Relaxed structures: P-3m1 SrZn2As2(10-11) on Fd-3m Ge(100)

2 cells of SrZn2As2(10-11) on 4 of Ge(100), with [1-210] along [011]; the film is strained by −1.3% and −4.8% in the plane and +1.5% along its normal. The learned potential PET-MAD placed the film on the substrate, for up to three pairs of terminations. DFT then relaxed up to 6 Å on each side of the interface, with the rest of the substrate held and the rest of the film rigid, and the same atoms of each slab alone.

The interface (28 As, 64 Ge, 8 H, 14 Sr and 28 Zn atoms), relaxed in r2SCAN+rVV10:
142
Lattice="4.0008 0 0 0 16.0032 0 0 0 60.48" pbc="T T F"
H 1.194 2.016 7.428
H 2.812 2.007 7.433
H 1.194 6.016 7.428
H 2.812 6.008 7.433
H 1.194 10.017 7.428
H 2.812 10.009 7.433
H 1.194 14.018 7.428
H 2.812 14.01 7.433
Ge 0.005 2.009 8.372
Ge 0.005 6.01 8.372
Ge 0.005 10.011 8.372
Ge 0.005 14.011 8.372
Ge 0.003 0.008 9.75
Ge 0.003 4.009 9.75
Ge 0.003 8.01 9.75
Ge 0.003 12.011 9.75
Ge 2.004 0.005 11.159
Ge 2.004 4.005 11.159
Ge 2.004 8.006 11.159
Ge 2.004 12.007 11.159
Ge 2.001 2.005 12.58
Ge 2.001 6.005 12.58
Ge 2.001 10.006 12.58
Ge 2.001 14.007 12.58
Ge 0 2 13.996
Ge 0 6.001 13.996
Ge 0 10.002 13.996
Ge 0 14.003 13.996
Ge 0 0 15.411
Ge 0 4.001 15.411
Ge 0 8.002 15.411
Ge 0 12.002 15.411
Ge 2 0 16.826
Ge 2 4.001 16.826
Ge 2 8.002 16.826
Ge 2 12.002 16.826
Ge 2 2 18.24
Ge 2 6.001 18.24
Ge 2 10.002 18.24
Ge 2 14.003 18.24
Ge 0 2 19.655
Ge 0 6.001 19.655
Ge 0 10.002 19.655
Ge 0 14.003 19.655
Ge 0 0 21.069
Ge 0 4.001 21.069
Ge 0 8.002 21.069
Ge 0 12.002 21.069
Ge 2 0 22.484
Ge 2 4.001 22.484
Ge 2 8.002 22.484
Ge 2 12.002 22.484
Ge 2 2 23.898
Ge 2 6.001 23.898
Ge 2 10.002 23.898
Ge 2 14.003 23.898
Ge 4 2.003 25.313
Ge 3.998 6.01 25.338
Ge 0 10.004 25.313
Ge 0.003 14.011 25.338
Ge 3.961 3.99 26.748
Ge 0.038 11.991 26.748
Ge 0.019 0.028 26.762
Ge 3.981 8.03 26.763
Ge 1.946 4.09 28.192
Ge 1.983 7.949 28.215
Ge 2.053 12.092 28.193
Ge 2.016 15.95 28.215
Ge 2.414 2.039 29.441
Ge 1.583 10.041 29.441
Ge 1.798 6.019 29.7
Ge 2.204 14.021 29.701
Zn 3.074 2.117 31.824
Zn 0.918 10.118 31.823
As 1.054 3.377 32.466
Sr 3.093 5.706 32.519
As 2.938 11.378 32.465
Sr 0.898 13.708 32.517
As 1.045 7.975 33.003
As 2.946 15.976 33.003
Zn 0.965 1.166 33.803
Zn 3.026 9.167 33.803
Zn 1.026 3.787 34.956
Zn 2.967 11.789 34.955
As 3.019 5.004 35.74
As 0.974 13.005 35.74
Sr 1.008 7.294 35.99
Sr 2.984 15.295 35.99
As 0.989 1.589 36.302
As 3.001 9.591 36.302
Zn 2.995 2.815 37.035
Zn 0.994 10.816 37.035
Zn 2.998 5.408 38.273
Zn 0.998 13.41 38.273
As 0.999 6.637 39.057
As 2.999 14.638 39.057
Sr 0.997 0.915 39.303
Sr 2.997 8.916 39.303
As 2.996 3.198 39.555
As 0.996 11.199 39.555
Zn 0.994 4.426 40.337
Zn 2.995 12.428 40.337
Zn 0.998 7.02 41.575
Zn 2.998 15.021 41.575
As 0.999 0.247 42.358
As 2.999 8.248 42.358
Sr 2.997 2.526 42.605
Sr 0.997 10.528 42.605
As 0.996 4.809 42.857
As 2.996 12.811 42.857
Zn 2.995 6.038 43.639
Zn 0.994 14.039 43.639
Zn 0.998 0.63 44.877
Zn 2.998 8.631 44.877
As 2.999 1.858 45.66
As 0.999 9.86 45.66
Sr 0.997 4.138 45.907
Sr 2.997 12.139 45.907
As 2.996 6.421 46.159
As 0.996 14.422 46.159
Zn 0.994 7.649 46.941
Zn 2.995 15.651 46.941
Zn 2.998 2.241 48.179
Zn 0.998 10.243 48.179
As 0.997 3.477 48.916
As 2.997 11.478 48.916
Sr 2.994 5.768 49.181
Sr 0.994 13.769 49.181
As 2.996 0.04 49.476
As 0.995 8.041 49.476
Zn 0.996 1.278 50.254
Zn 2.997 9.279 50.254
Zn 0.996 4.01 51.347
Zn 2.996 12.012 51.347
As 2.995 5.164 52.282
As 0.995 13.166 52.282
Sr 0.993 7.398 52.546
Sr 2.993 15.399 52.546
As 0.995 1.635 52.797
As 2.995 9.636 52.797
Zn 2.995 2.899 52.978
Zn 0.995 10.9 52.978

The strained slab of P-3m1 SrZn2As2(10-11) alone (28 As, 14 Sr and 28 Zn atoms), relaxed in r2SCAN+rVV10:
70
Lattice="4.0008 0 0 0 16.0032 0 0 0 34.56" pbc="T T F"
Zn 2.995 2.21 6.941
Zn 0.995 10.212 6.941
As 0.995 3.468 7.072
As 2.995 11.47 7.072
Sr 2.996 5.69 7.363
Sr 0.995 13.692 7.363
As 0.995 7.935 7.601
As 2.995 15.937 7.601
Zn 0.995 1.063 8.525
Zn 2.995 9.065 8.525
Zn 0.997 3.832 9.607
Zn 2.997 11.834 9.607
As 2.997 5.044 10.42
As 0.997 13.046 10.42
Sr 0.997 7.322 10.702
Sr 2.997 15.324 10.702
As 0.996 1.629 10.954
As 2.997 9.63 10.954
Zn 2.996 2.846 11.711
Zn 0.996 10.847 11.711
Zn 3 5.439 12.949
Zn 1 13.441 12.949
As 1.001 6.668 13.732
As 3.001 14.669 13.732
Sr 0.999 0.946 13.979
Sr 2.999 8.947 13.979
As 2.998 3.229 14.231
As 0.997 11.23 14.231
Zn 0.996 4.457 15.013
Zn 2.996 12.459 15.013
Zn 1 7.051 16.251
Zn 3 15.052 16.251
As 1.001 0.278 17.034
As 3.001 8.279 17.034
Sr 2.999 2.557 17.281
Sr 0.999 10.559 17.281
As 0.997 4.84 17.533
As 2.998 12.842 17.533
Zn 2.996 6.069 18.315
Zn 0.996 14.07 18.315
Zn 1 0.66 19.552
Zn 3 8.662 19.552
As 3.001 1.889 20.336
As 1.001 9.891 20.336
Sr 0.999 4.169 20.583
Sr 2.999 12.17 20.583
As 2.998 6.452 20.834
As 0.997 14.453 20.834
Zn 0.996 7.68 21.617
Zn 2.996 15.682 21.617
Zn 3 2.272 22.854
Zn 1 10.274 22.854
As 0.999 3.508 23.592
As 2.999 11.509 23.592
Sr 2.996 5.798 23.856
Sr 0.996 13.8 23.856
As 2.997 0.071 24.152
As 0.997 8.072 24.152
Zn 0.998 1.308 24.93
Zn 2.998 9.31 24.93
Zn 0.998 4.041 26.023
Zn 2.998 12.043 26.023
As 2.997 5.195 26.958
As 0.997 13.197 26.958
Sr 0.995 7.429 27.222
Sr 2.995 15.43 27.222
As 0.996 1.666 27.473
As 2.997 9.667 27.473
Zn 2.997 2.93 27.654
Zn 0.997 10.931 27.654
